Relaxed structures from a DFT study of gaseous TeI4; name: tellurium tetraiodide

They can include metastable forms and fragments. An ion may have rearranged or come apart. Learned potentials proposed many of the starting structures.

The neutral form of TeI4 (4 I and 1 Te atoms, singlet), relaxed in ωB97X-D3(BJ):
5
pbc="F F F"
Te 0.131 -0.385 -0.526
I -1.567 -2.372 0.498
I -1.766 1.404 -0.196
I 1.38 -0.25 1.783
I 1.822 1.604 -1.56

The cation of TeI4 (4 I and 1 Te atoms, charge +1, doublet), relaxed in ωB97X-D3(BJ):
5
pbc="F F F"
Te 0.473 0.167 -0.773
I -1.148 -2.388 0.867
I -1.404 1.709 0.122
I 0.611 -1.193 2.394
I 1.468 1.705 -2.61

The anion of TeI4 (4 I and 1 Te atoms, charge -1, doublet), relaxed in ωB97X-D3(BJ):
5
pbc="F F F"
Te 0.062 -0.212 -0.314
I -1.672 -1.972 1.044
I -2.19 1.265 -1.111
I 2.135 -1.09 1.362
I 1.665 2.009 -0.981
